Relaxed structures from a DFT study of AlMe2Cl adsorbed on chlorinated α-Al2O3(0001), with 5.1 terminal Cl and 5.1 bridging OH per nm²

They can include metastable forms and reference structures, such as a clean host or a free molecule. Learned potentials proposed many of the starting structures, and made any amorphous part.

A slab (Al57C2Cl15H20O84), relaxed in r2SCAN+rVV10 with the first 49 atoms held:
178
Lattice="12.5758 0 0 -6.2879 10.891 0 0 0 33" pbc="T T F"
Cl 7.958 1.451 5
Cl 3.473 2.996 5
Cl -1.035 4.543 5
Cl 7.07 6.114 5
Cl 2.557 7.667 5
Cl -1.926 9.218 5
Cl 6.163 10.778 5.001
H 1.761 1.189 6.833
H 9.84 2.751 6.829
H 5.354 4.301 6.833
H 0.86 5.86 6.831
H -3.632 7.416 6.831
H 4.453 8.972 6.831
H -0.038 10.528 6.832
Al 7.937 1.525 7.087
Al 3.446 3.079 7.087
Al -1.046 4.635 7.087
Al 7.04 6.192 7.087
Al 2.547 7.748 7.087
Al -1.944 9.303 7.087
Al 6.141 10.86 7.087
O 1.212 1.088 7.631
O 9.296 2.645 7.631
O 4.805 4.2 7.631
O 0.312 5.756 7.629
O -4.177 7.312 7.631
O 3.905 8.868 7.629
O -0.585 10.424 7.63
O 10.987 0.624 7.8
O 3.785 1.535 7.829
O 6.496 2.179 7.801
O -0.706 3.09 7.828
O 2.005 3.735 7.8
O 7.378 4.646 7.828
O -2.487 5.291 7.801
O 2.886 6.202 7.827
O 5.598 6.847 7.8
O -1.605 7.758 7.828
O 1.106 8.403 7.801
O 6.479 9.314 7.828
O -3.385 9.959 7.801
O 1.988 10.87 7.827
Al 5.338 1.126 8.641
Al 0.847 2.682 8.64
Al 8.931 4.238 8.641
Al 4.44 5.794 8.639
Al -0.051 7.349 8.64
Al -4.543 8.906 8.641
Al 3.542 10.462 8.64
Al 2.735 0.521 8.987
Al 10.819 2.077 8.985
Al 6.327 3.632 8.987
Al 1.836 5.187 8.987
Al -2.654 6.743 8.987
Al 5.43 8.3 8.985
Al 0.938 9.855 8.985
O 4.307 0.079 9.881
O 6.745 0.546 9.912
O 9.609 0.965 9.921
O -0.184 1.637 9.878
O 2.256 2.104 9.914
O 5.117 2.519 9.925
O 7.901 3.19 9.879
O 10.341 3.657 9.915
O 0.627 4.077 9.926
O 3.409 4.747 9.88
O 5.847 5.213 9.911
O 8.712 5.632 9.922
O -1.079 6.3 9.883
O 1.357 6.768 9.913
O 4.22 7.188 9.922
O 7.003 7.857 9.878
O -3.134 8.325 9.913
O -0.271 8.743 9.922
O 2.511 9.414 9.877
O 4.95 9.882 9.91
O -4.762 10.297 9.92
Al 12.564 0.006 10.732
Al 8.069 1.559 10.735
Al 3.579 3.119 10.74
Al -0.91 4.669 10.744
Al 7.172 6.226 10.733
Al 2.682 7.783 10.733
Al -1.809 9.338 10.735
Al 5.404 1.031 11.245
Al 9.002 4.141 11.245
Al 4.507 5.696 11.245
Al 0.02 7.247 11.247
Al -4.473 8.81 11.243
Al 3.612 10.367 11.24
Al 0.919 2.585 11.251
O 8.363 0.07 12.056
O 11.222 0.489 12.065
O 1.088 0.942 12.082
O 3.863 1.623 12.067
O 6.73 2.043 12.069
O 9.175 2.509 12.103
O -0.616 3.185 12.068
O 2.237 3.604 12.077
O 4.678 4.061 12.098
O 7.462 4.734 12.055
O -2.247 5.155 12.068
O 0.195 5.619 12.122
O 2.968 6.293 12.06
O 5.835 6.712 12.068
O 8.274 7.179 12.101
O -1.518 7.848 12.057
O 1.342 8.268 12.067
O 3.782 8.738 12.096
O 6.563 9.401 12.058
O -3.148 9.823 12.071
O -0.71 10.291 12.102
Al 2.646 0.518 13.002
Al 10.753 2.07 12.998
Al 6.245 3.62 12.998
Al 1.769 5.179 13.029
Al -2.727 6.735 12.992
Al 5.353 8.298 12.996
Al 0.864 9.85 12.995
Al 8.148 1.463 13.333
Al 3.63 3.015 13.341
Al 7.243 6.131 13.329
Al 2.747 7.692 13.327
Al -1.743 9.247 13.332
Al -6.229 10.805 13.329
Al -0.834 4.571 13.352
O 8.796 5.723 14.147
O 4.3 7.286 14.141
O 6.987 0.413 14.173
O 9.702 1.053 14.164
O 2.434 1.972 14.169
O 5.186 2.603 14.166
O -2.013 3.529 14.182
O 0.71 4.172 14.211
O 6.089 5.076 14.172
O 1.596 6.648 14.193
O -2.894 8.189 14.18
O -0.191 8.836 14.155
O 5.191 9.754 14.183
O -4.681 10.379 14.154
O -0.274 1.501 14.323
O 7.767 3.05 14.345
O 3.301 4.633 14.334
O 2.381 9.285 14.338
O -1.212 6.17 14.353
O 6.877 7.715 14.366
O -2.109 10.839 14.364
Al 5.548 1.059 14.895
Al 9.115 4.178 14.888
Al 4.655 5.75 14.879
Al 0.144 7.292 14.891
Al -4.34 8.835 14.887
Al 3.744 10.393 14.896
Al 1.049 2.658 15.028
H 11.714 1.396 15.092
H -1.767 6.079 15.146
H 1.842 9.181 15.142
H 7.233 2.943 15.152
H 2.817 4.45 15.168
H 6.339 7.592 15.17
H -2.648 10.712 15.164
Cl 2.594 3.086 16.816
Cl -0.485 2.762 16.851
Cl 5.632 1.09 16.988
Cl 8.941 4.292 16.975
Cl 4.779 5.966 16.96
Cl 0.084 7.356 16.984
Cl -4.307 8.947 16.98
Cl 3.664 10.388 16.988
H 1.261 0.392 18.625
Al 1.064 2.946 18.566
H 1.368 5.465 18.886
C 1.286 1.199 19.361
C 0.88 4.66 19.439
H -0.169 4.944 19.555
H 2.236 1.122 19.897
H 0.494 1 20.089
H 1.32 4.633 20.44

A slab (Al57C2Cl15H20O84), relaxed in r2SCAN+rVV10 with the first 49 atoms held:
178
Lattice="12.5758 0 0 -6.2879 10.891 0 0 0 33" pbc="T T F"
Cl 7.958 1.451 5
Cl 3.473 2.996 5
Cl -1.035 4.543 5
Cl 7.07 6.114 5
Cl 2.557 7.667 5
Cl -1.926 9.218 5
Cl 6.163 10.778 5.001
H 1.761 1.189 6.833
H 9.84 2.751 6.829
H 5.354 4.301 6.833
H 0.86 5.86 6.831
H -3.632 7.416 6.831
H 4.453 8.972 6.831
H -0.038 10.528 6.832
Al 7.937 1.525 7.087
Al 3.446 3.079 7.087
Al -1.046 4.635 7.087
Al 7.04 6.192 7.087
Al 2.547 7.748 7.087
Al -1.944 9.303 7.087
Al 6.141 10.86 7.087
O 1.212 1.088 7.631
O 9.296 2.645 7.631
O 4.805 4.2 7.631
O 0.312 5.756 7.629
O -4.177 7.312 7.631
O 3.905 8.868 7.629
O -0.585 10.424 7.63
O 10.987 0.624 7.8
O 3.785 1.535 7.829
O 6.496 2.179 7.801
O -0.706 3.09 7.828
O 2.005 3.735 7.8
O 7.378 4.646 7.828
O -2.487 5.291 7.801
O 2.886 6.202 7.827
O 5.598 6.847 7.8
O -1.605 7.758 7.828
O 1.106 8.403 7.801
O 6.479 9.314 7.828
O -3.385 9.959 7.801
O 1.988 10.87 7.827
Al 5.338 1.126 8.641
Al 0.847 2.682 8.64
Al 8.931 4.238 8.641
Al 4.44 5.794 8.639
Al -0.051 7.349 8.64
Al -4.543 8.906 8.641
Al 3.542 10.462 8.64
Al 2.734 0.52 8.987
Al 10.82 2.076 8.987
Al 6.329 3.631 8.987
Al 1.836 5.186 8.985
Al -2.656 6.744 8.985
Al 5.43 8.301 8.987
Al 0.938 9.855 8.984
O 4.308 0.077 9.877
O 6.748 0.545 9.913
O 9.613 0.965 9.928
O -0.187 1.634 9.883
O 2.253 2.102 9.911
O 5.121 2.52 9.921
O 7.903 3.187 9.884
O 10.338 3.656 9.914
O 0.626 4.075 9.923
O 3.41 4.746 9.877
O 5.848 5.215 9.912
O 8.711 5.632 9.921
O -1.084 6.301 9.877
O 1.356 6.767 9.905
O 4.219 7.189 9.921
O 7 7.86 9.882
O -3.137 8.325 9.911
O -0.273 8.743 9.92
O 2.513 9.416 9.877
O 4.953 9.886 9.92
O -4.765 10.297 9.927
Al 12.565 0.008 10.749
Al 8.074 1.555 10.742
Al 3.579 3.114 10.734
Al -0.913 4.67 10.735
Al 7.174 6.227 10.734
Al 2.679 7.783 10.726
Al -1.812 9.337 10.733
Al 5.411 1.03 11.241
Al 0.912 2.59 11.249
Al 9.002 4.134 11.249
Al 4.509 5.697 11.244
Al 0.015 7.249 11.239
Al -4.48 8.812 11.246
Al 3.617 10.368 11.248
O 3.874 1.625 12.046
O 1.342 8.263 12.05
O 8.365 0.074 12.059
O 11.219 0.489 12.102
O 1.085 0.95 12.093
O 6.737 2.042 12.07
O 9.179 2.505 12.127
O -0.633 3.178 12.061
O 2.242 3.603 12.068
O 4.684 4.065 12.097
O 7.462 4.735 12.054
O -2.254 5.155 12.066
O 0.185 5.624 12.097
O 2.969 6.286 12.057
O 5.833 6.714 12.07
O 8.27 7.182 12.099
O -1.523 7.849 12.054
O 3.79 8.737 12.103
O 6.559 9.408 12.079
O -3.148 9.823 12.066
O -0.708 10.289 12.099
Al 2.661 0.513 12.983
Al 10.753 2.07 13.043
Al 6.254 3.625 12.996
Al 1.754 5.178 13.013
Al -2.734 6.739 12.994
Al 5.355 8.295 13.014
Al 0.866 9.845 12.983
Al 8.141 1.463 13.346
Al 3.657 3.023 13.33
Al -0.859 4.578 13.329
Al 7.237 6.131 13.33
Al 2.746 7.68 13.314
Al -1.739 9.243 13.335
Al -6.228 10.819 13.36
O 2.498 1.953 14.144
O 0.686 4.17 14.133
O 8.79 5.724 14.142
O 6.982 0.407 14.181
O 9.681 1.04 14.214
O 5.206 2.602 14.151
O -2.013 3.535 14.201
O 6.079 5.08 14.173
O 1.591 6.643 14.18
O 4.291 7.281 14.152
O -2.898 8.192 14.18
O -0.185 8.826 14.151
O 5.194 9.763 14.234
O -4.672 10.384 14.157
O -1.219 6.171 14.345
O 2.361 9.289 14.275
O -0.264 1.527 14.376
O 7.772 3.055 14.363
O 3.289 4.593 14.382
O 6.87 7.718 14.363
O -2.101 10.831 14.355
Al 5.54 1.06 14.893
Al 1.102 2.662 14.895
Al 9.116 4.191 14.908
Al 4.635 5.733 14.893
Al 0.144 7.279 14.894
Al -4.342 8.838 14.892
Al 3.721 10.371 14.902
H -1.766 6.073 15.143
H 1.8 9.177 15.062
H -2.663 10.731 15.142
H -0.78 1.408 15.222
H 7.211 2.963 15.153
H 2.81 4.379 15.221
H 6.351 7.576 15.175
Cl 1.743 3.188 16.846
Cl 5.556 1.14 16.984
Cl 8.971 4.39 16.986
Cl 4.764 5.918 16.975
Cl 0.078 7.338 16.984
Cl -4.352 8.925 16.984
Cl 3.293 9.712 16.952
Cl 11.278 1.675 17.104
H 8.137 1.619 18.544
Al 10.366 0.373 18.654
H 6.113 9.741 18.918
C 8.74 1.167 19.335
C 5.387 10.195 19.595
H 8.114 0.432 19.849
H 8.967 1.958 20.056
H 4.912 9.388 20.16
H 5.948 10.801 20.313

A slab (Al57C2Cl15H20O84), relaxed in r2SCAN+rVV10 with the first 49 atoms held:
178
Lattice="12.5758 0 0 -6.2879 10.891 0 0 0 33" pbc="T T F"
Cl 7.958 1.451 5
Cl 3.473 2.996 5
Cl -1.035 4.543 5
Cl 7.07 6.114 5
Cl 2.557 7.667 5
Cl -1.926 9.218 5
Cl 6.163 10.778 5.001
H 1.761 1.189 6.833
H 9.84 2.751 6.829
H 5.354 4.301 6.833
H 0.86 5.86 6.831
H -3.632 7.416 6.831
H 4.453 8.972 6.831
H -0.038 10.528 6.832
Al 7.937 1.525 7.087
Al 3.446 3.079 7.087
Al -1.046 4.635 7.087
Al 7.04 6.192 7.087
Al 2.547 7.748 7.087
Al -1.944 9.303 7.087
Al 6.141 10.86 7.087
O 1.212 1.088 7.631
O 9.296 2.645 7.631
O 4.805 4.2 7.631
O 0.312 5.756 7.629
O -4.177 7.312 7.631
O 3.905 8.868 7.629
O -0.585 10.424 7.63
O 10.987 0.624 7.8
O 3.785 1.535 7.829
O 6.496 2.179 7.801
O -0.706 3.09 7.828
O 2.005 3.735 7.8
O 7.378 4.646 7.828
O -2.487 5.291 7.801
O 2.886 6.202 7.827
O 5.598 6.847 7.8
O -1.605 7.758 7.828
O 1.106 8.403 7.801
O 6.479 9.314 7.828
O -3.385 9.959 7.801
O 1.988 10.87 7.827
Al 5.338 1.126 8.641
Al 0.847 2.682 8.64
Al 8.931 4.238 8.641
Al 4.44 5.794 8.639
Al -0.051 7.349 8.64
Al -4.543 8.906 8.641
Al 3.542 10.462 8.64
Al 2.735 0.521 8.986
Al 10.819 2.076 8.986
Al 6.327 3.631 8.988
Al 1.838 5.187 8.987
Al -2.655 6.744 8.985
Al 5.429 8.3 8.985
Al 0.938 9.856 8.986
O 4.307 0.081 9.879
O 6.748 0.548 9.914
O 9.608 0.963 9.924
O -0.183 1.634 9.879
O 2.256 2.101 9.915
O 5.119 2.521 9.927
O 7.9 3.191 9.881
O 10.338 3.657 9.912
O 0.628 4.076 9.922
O 3.412 4.744 9.883
O 5.848 5.213 9.914
O 8.711 5.632 9.923
O -1.082 6.301 9.878
O 1.358 6.769 9.912
O 4.22 7.188 9.921
O 7.002 7.858 9.878
O -3.134 8.326 9.91
O -0.271 8.741 9.92
O 2.51 9.415 9.88
O 4.948 9.881 9.912
O -4.764 10.3 9.922
Al 12.56 0.003 10.735
Al 8.071 1.563 10.74
Al 3.581 3.113 10.744
Al -0.912 4.67 10.733
Al 7.173 6.227 10.734
Al 2.682 7.782 10.734
Al -1.808 9.341 10.733
Al 0.918 2.585 11.244
Al 8.998 4.141 11.246
Al 4.512 5.691 11.247
Al 0.018 7.254 11.243
Al -4.472 8.811 11.241
Al 3.607 10.366 11.245
Al 5.411 1.03 11.251
O 8.354 0.067 12.066
O 11.221 0.487 12.069
O 1.09 0.953 12.104
O 3.875 1.629 12.068
O 6.728 2.048 12.078
O 9.17 2.505 12.098
O -0.622 3.178 12.055
O 2.244 3.599 12.068
O 4.686 4.064 12.122
O 7.459 4.737 12.061
O -2.25 5.156 12.068
O 0.19 5.623 12.1
O 2.973 6.293 12.056
O 5.832 6.712 12.067
O 8.273 7.182 12.097
O -1.522 7.845 12.058
O 1.343 8.267 12.071
O 3.781 8.736 12.101
O 6.566 9.406 12.056
O -3.15 9.824 12.065
O -0.709 10.277 12.082
Al 2.669 0.514 12.999
Al 10.737 2.064 12.999
Al 6.26 3.623 13.03
Al 1.764 5.179 12.991
Al -2.732 6.742 12.997
Al 5.355 8.294 12.995
Al 0.849 9.853 13.002
Al 8.122 1.459 13.342
Al -0.841 4.575 13.329
Al 7.238 6.136 13.328
Al 2.748 7.692 13.331
Al -1.738 9.249 13.33
Al -6.224 10.798 13.333
Al 3.657 3.015 13.353
O 0.711 4.167 14.148
O 8.791 5.731 14.142
O 6.926 0.416 14.17
O 9.677 1.047 14.166
O 2.478 1.973 14.183
O 5.201 2.617 14.212
O -1.996 3.52 14.173
O 6.087 5.093 14.194
O 1.597 6.634 14.179
O 4.3 7.281 14.154
O -2.894 8.198 14.184
O -0.19 8.823 14.154
O 5.19 9.748 14.173
O -4.67 10.388 14.164
O -0.318 1.494 14.345
O 7.792 3.077 14.334
O 6.872 7.73 14.339
O -2.071 10.836 14.323
O 3.279 4.615 14.353
O -1.208 6.159 14.366
O 2.382 9.283 14.363
Al 1.03 2.622 14.888
Al 9.147 4.194 14.879
Al 4.635 5.737 14.891
Al 0.151 7.279 14.887
Al -4.341 8.837 14.897
Al 3.751 10.393 14.896
Al 5.54 1.103 15.029
H 2.722 4.525 15.146
H 6.332 7.626 15.142
H -2.659 10.731 15.091
H 11.723 1.387 15.152
H 7.309 2.893 15.168
H -1.745 6.035 15.17
H 1.842 9.157 15.162
Cl 7.089 1.531 16.815
Cl 4.011 1.199 16.854
Cl 0.859 2.734 16.975
Cl 9.271 4.41 16.96
Cl 4.573 5.808 16.984
Cl 0.183 7.387 16.98
Cl -4.423 8.83 16.989
Cl 3.834 10.422 16.989
Al 5.564 1.373 18.566
H -0.497 9.714 18.605
H 5.761 3.907 18.839
C -0.492 10.513 19.349
C 5.38 3.083 19.445
H 4.334 3.309 19.671
H 0.453 10.444 19.895
H -1.29 10.294 20.065
H 5.923 3.09 20.393

A slab (Al57C2Cl15H20O84), relaxed in r2SCAN+rVV10 with the first 49 atoms held:
178
Lattice="12.5758 0 0 -6.2879 10.891 0 0 0 33" pbc="T T F"
Cl 7.958 1.451 5
Cl 3.473 2.996 5
Cl -1.035 4.543 5
Cl 7.07 6.114 5
Cl 2.557 7.667 5
Cl -1.926 9.218 5
Cl 6.163 10.778 5.001
H 1.761 1.189 6.833
H 9.84 2.751 6.829
H 5.354 4.301 6.833
H 0.86 5.86 6.831
H -3.632 7.416 6.831
H 4.453 8.972 6.831
H -0.038 10.528 6.832
Al 7.937 1.525 7.087
Al 3.446 3.079 7.087
Al -1.046 4.635 7.087
Al 7.04 6.192 7.087
Al 2.547 7.748 7.087
Al -1.944 9.303 7.087
Al 6.141 10.86 7.087
O 1.212 1.088 7.631
O 9.296 2.645 7.631
O 4.805 4.2 7.631
O 0.312 5.756 7.629
O -4.177 7.312 7.631
O 3.905 8.868 7.629
O -0.585 10.424 7.63
O 10.987 0.624 7.8
O 3.785 1.535 7.829
O 6.496 2.179 7.801
O -0.706 3.09 7.828
O 2.005 3.735 7.8
O 7.378 4.646 7.828
O -2.487 5.291 7.801
O 2.886 6.202 7.827
O 5.598 6.847 7.8
O -1.605 7.758 7.828
O 1.106 8.403 7.801
O 6.479 9.314 7.828
O -3.385 9.959 7.801
O 1.988 10.87 7.827
Al 5.338 1.126 8.641
Al 0.847 2.682 8.64
Al 8.931 4.238 8.641
Al 4.44 5.794 8.639
Al -0.051 7.349 8.64
Al -4.543 8.906 8.641
Al 3.542 10.462 8.64
Al 2.735 0.519 8.986
Al 10.818 2.077 8.984
Al 6.328 3.634 8.988
Al 1.836 5.188 8.984
Al -2.656 6.744 8.986
Al 5.43 8.3 8.988
Al 0.939 9.855 8.987
O 4.308 0.078 9.878
O 6.747 0.547 9.912
O 9.609 0.965 9.921
O -0.185 1.634 9.877
O 2.254 2.1 9.906
O 5.118 2.521 9.923
O 7.898 3.193 9.882
O 10.337 3.658 9.911
O 0.626 4.076 9.919
O 3.412 4.748 9.877
O 5.852 5.219 9.92
O 8.709 5.63 9.927
O -1.081 6.301 9.876
O 1.359 6.768 9.912
O 4.224 7.188 9.927
O 6.999 7.858 9.883
O -3.137 8.326 9.911
O -0.269 8.744 9.92
O 2.514 9.411 9.883
O 4.948 9.88 9.913
O -4.764 10.298 9.924
Al 12.561 0.003 10.735
Al 8.072 1.559 10.734
Al 3.577 3.116 10.726
Al -0.914 4.67 10.732
Al 7.175 6.232 10.749
Al 2.684 7.779 10.741
Al -1.81 9.337 10.734
Al 5.408 1.03 11.245
Al 0.913 2.582 11.239
Al 8.994 4.144 11.246
Al 4.515 5.7 11.247
Al 0.021 7.254 11.24
Al -4.477 8.813 11.249
Al 3.612 10.357 11.248
O 2.24 3.596 12.05
O -1.515 7.849 12.045
O 8.36 0.067 12.054
O 11.22 0.488 12.066
O 1.083 0.957 12.097
O 3.867 1.619 12.058
O 6.731 2.046 12.07
O 9.169 2.514 12.099
O -0.624 3.182 12.054
O 4.688 4.07 12.103
O 7.457 4.74 12.079
O -2.25 5.155 12.066
O 0.19 5.622 12.099
O 2.976 6.297 12.058
O 5.83 6.712 12.102
O 8.272 7.174 12.093
O 1.347 8.266 12.069
O 3.79 8.729 12.126
O 6.553 9.402 12.061
O -3.147 9.826 12.069
O -0.706 10.288 12.097
Al 2.653 0.51 13.013
Al 10.741 2.071 12.993
Al 6.253 3.627 13.014
Al 1.764 5.178 12.983
Al -2.728 6.736 12.983
Al 5.363 8.294 13.043
Al 0.864 9.848 12.996
Al 8.135 1.464 13.329
Al 3.644 3.013 13.315
Al -0.84 4.575 13.334
Al 2.751 7.686 13.345
Al -1.732 9.246 13.33
Al 6.327 10.801 13.329
Al 7.247 6.151 13.36
O 9.688 1.056 14.141
O -2.892 8.177 14.144
O -4.704 10.393 14.133
O 6.977 0.412 14.172
O 2.489 1.975 14.18
O 5.189 2.613 14.152
O -1.999 3.525 14.179
O 0.713 4.159 14.15
O 6.092 5.096 14.234
O 8.803 5.717 14.156
O 1.593 6.63 14.18
O 4.292 7.263 14.212
O -0.183 8.825 14.151
O 5.173 9.758 14.201
O -0.321 1.504 14.344
O 3.26 4.622 14.276
O 7.769 3.051 14.363
O -1.202 6.163 14.355
O 6.923 7.751 14.376
O 2.382 9.278 14.361
O -2.1 10.817 14.382
Al 5.534 1.066 14.893
Al 1.042 2.612 14.893
Al 9.133 4.171 14.891
Al 4.619 5.704 14.901
Al 0.152 7.283 14.893
Al -4.287 8.885 14.896
Al 3.726 10.414 14.908
H 11.707 1.406 15.142
H 2.698 4.51 15.063
H -1.765 6.063 15.142
H 7.251 2.907 15.176
H 6.406 7.633 15.221
H 1.822 9.185 15.152
H -2.579 10.601 15.221
Cl -3.641 9.413 16.844
Cl 5.663 1.252 16.975
Cl 0.976 2.672 16.983
Cl 9.126 4.258 16.983
Cl 4.191 5.057 16.954
Cl 0.171 7.365 16.984
Cl 3.576 10.613 16.985
Cl 5.891 7.911 17.103
H 2.757 7.854 18.553
Al 4.985 6.608 18.656
H 7.018 5.081 18.904
C 3.363 7.405 19.343
C 6.299 5.537 19.587
H 2.739 6.674 19.864
H 3.595 8.199 20.059
H 5.828 4.733 20.158
H 6.868 6.144 20.297

The free adsorbate (AlC2ClH6), relaxed in r2SCAN+rVV10:
10
AlC2ClH6
Al 0.246 0.075 -0.546
C -0.34 1.68 0.366
H -1.429 1.776 0.303
H 0.087 2.588 -0.062
H -0.096 1.654 1.431
C 0.125 -1.73 0.148
H -0.357 -1.781 1.126
H 1.119 -2.175 0.243
H -0.432 -2.376 -0.536
Cl 1.077 0.289 -2.474
